Relaxed point defects in HfTiC (C2/m)

Each is one defect in a periodic cell, named by the atoms that it adds and removes. Nearby atoms may have rearranged, and its site needn't be the most stable one. Unless it was free, the lattice is the bulk crystal's, which may come from another functional.

Sn in place of one Hf atom (C18Hf17SnTi18), relaxed in r2SCAN:
54
Lattice="-9.5356 0 -5.5402 3.6307 -4.7598 11.0082 7.2614 0 22.0164" pbc="T T T"
C -5.14 -1.584 -0.026
Hf -4.15 -1.586 1.974
Ti -4.673 -3.176 4.716
Ti 0.479 -1.597 4.735
C -0.755 -3.168 5.493
Ti -1.976 -1.566 6.239
Sn -4.711 -4.757 7.49
Hf 0.222 -3.175 7.488
Hf -4.922 -1.591 7.474
C -1.175 -4.757 8.23
C -1.133 -1.583 8.24
Hf -2.507 -3.159 8.998
Hf 2.652 -1.586 9.015
Ti -0.282 -4.757 10.218
Ti -0.282 -1.573 10.231
C 3.578 -4.757 10.972
C -1.509 -3.171 10.983
C 3.633 -1.603 11.021
Ti -2.748 -1.592 11.74
Ti -2.737 -4.757 11.752
Ti 2.421 -3.201 11.788
Hf -0.519 -3.168 12.982
C -1.882 -4.757 13.74
C -1.884 -1.581 13.733
C 3.215 -3.151 13.764
Hf 1.914 -4.757 14.488
Hf 1.872 -1.552 14.524
Ti -1.033 -4.757 15.732
Ti 4.11 -3.157 15.743
Ti -1.042 -1.579 15.724
C 2.895 -4.757 16.483
C 2.875 -1.586 16.501
Ti 1.655 -3.189 17.248
Hf 3.865 -4.757 18.5
Hf -1.291 -3.164 18.482
Hf 3.852 -1.579 18.496
C 2.498 -3.171 19.249
Hf 1.122 -4.757 19.99
Hf 6.283 -3.169 20.024
Hf 1.124 -1.596 20.006
Ti 3.349 -3.181 21.239
C 2.106 -4.757 21.987
C 7.263 -3.152 22.029
Ti 0.882 -3.162 22.748
Ti 6.036 -4.757 22.772
Ti 6.052 -1.554 22.796
Hf 3.105 -4.757 23.972
C 1.746 -3.174 24.742
C 6.896 -4.757 24.768
C 6.847 -1.604 24.772
Hf 5.503 -3.203 25.532
Ti 7.739 -4.757 26.764
Ti 5.261 -4.757 28.252
Hf 9.896 -4.757 30.983

Sn in place of one Ti atom (C18Hf18SnTi17), relaxed in r2SCAN:
54
Lattice="-9.5356 0 -5.5402 3.6307 -4.7598 11.0082 7.2614 0 22.0164" pbc="T T T"
C -5.144 -1.583 -0.008
Hf -4.162 -1.594 1.985
Ti -4.678 -3.15 4.695
Ti 0.509 -1.539 4.709
C -0.672 -3.129 5.478
Ti -1.971 -1.572 6.232
Hf -4.944 -4.757 7.488
Hf 0.242 -3.171 7.473
Hf -4.927 -1.565 7.47
C -1.128 -1.604 8.23
C -0.916 -4.758 8.416
Hf -2.452 -3.211 8.996
Hf 2.64 -1.576 9.013
Ti -0.277 -1.577 10.244
Ti -0.231 -4.757 10.368
C -1.514 -3.172 11.001
C 3.631 -1.58 11.009
Ti -2.754 -1.591 11.735
Ti -2.752 -4.757 11.765
Ti 2.403 -3.171 11.751
Hf -0.531 -3.16 12.994
C -1.886 -4.757 13.745
C 3.247 -3.166 13.747
C -1.902 -1.578 13.729
Hf 1.878 -4.757 14.5
Hf 1.89 -1.604 14.507
Ti -1.037 -4.757 15.727
Ti 4.14 -3.215 15.718
Ti -1.048 -1.604 15.703
C 2.883 -4.757 16.493
C 2.959 -1.626 16.486
Ti 1.659 -3.183 17.24
Hf 3.865 -4.757 18.499
Hf -1.296 -3.189 18.478
Hf 3.872 -1.585 18.481
C 2.502 -3.151 19.238
Hf 1.134 -4.758 19.985
Hf 6.27 -3.178 20.021
Hf 1.178 -1.545 20.004
Ti 3.354 -3.178 21.252
C 2.103 -4.757 21.985
C 7.261 -3.174 22.017
Ti 0.876 -3.164 22.743
Ti 6.023 -4.757 22.769
Ti 6.033 -1.583 22.76
Hf 3.093 -4.757 23.967
C 1.729 -3.177 24.737
C 6.864 -4.757 24.774
C 6.878 -1.589 24.756
Hf 5.52 -3.15 25.515
Ti 7.72 -4.757 26.762
C 1.38 -4.757 27.476
Sn 4.891 -4.757 28.124
Hf 9.911 -4.757 31.03

Sn in place of one C atom (C17Hf18SnTi18), relaxed in r2SCAN:
54
Lattice="-9.5356 0 -5.5402 3.6307 -4.7598 11.0082 7.2614 0 22.0164" pbc="T T T"
Hf -4.169 -1.563 1.928
C -0.403 -1.602 2.814
Ti -4.48 -2.772 4.56
Ti 0.466 -1.612 4.8
C -0.78 -3.193 5.523
Ti -2.003 -1.57 6.263
Hf 0.211 -3.164 7.486
Hf -4.901 -1.596 7.479
Hf -4.836 -4.757 7.933
C -1.152 -4.757 8.234
C -1.129 -1.574 8.242
Hf -2.479 -3.144 8.994
Hf 2.62 -1.581 8.979
Ti -0.25 -4.757 10.204
Ti -0.263 -1.572 10.223
C -1.505 -3.183 10.952
C 3.609 -1.531 11.005
Ti -2.766 -4.757 11.696
Ti -2.74 -1.593 11.697
Ti 2.261 -2.916 11.879
Hf -0.538 -3.192 12.936
C -1.935 -4.757 13.671
C -1.877 -1.615 13.667
C 3.228 -3.153 13.822
Hf 1.839 -4.757 14.543
Hf 1.904 -1.57 14.526
Ti -0.849 -1.982 15.568
Ti -1.043 -4.757 15.681
Ti 4.097 -3.143 15.808
C 2.854 -4.757 16.536
C 2.852 -1.562 16.532
Ti 1.628 -3.184 17.271
Hf 3.866 -4.757 18.512
Hf -1.27 -3.158 18.487
Hf 3.842 -1.591 18.494
C 2.501 -3.181 19.251
Hf 1.127 -4.757 19.997
Hf 6.251 -3.173 19.988
Hf 1.152 -1.611 20.001
Ti 3.368 -3.183 21.231
C 2.143 -4.757 21.978
C 7.24 -3.223 22.013
C 2.125 -1.571 21.959
Ti 0.89 -3.162 22.705
Ti 6.018 -4.757 22.799
Ti 5.892 -1.839 22.887
Hf 3.131 -4.757 23.987
C 1.753 -3.14 24.674
C 6.925 -4.757 24.798
Hf 5.535 -3.185 25.533
Ti 7.743 -4.757 26.787
Sn 1.562 -4.757 27.497
Ti 5.214 -4.758 28.279
Hf 9.838 -4.757 30.704
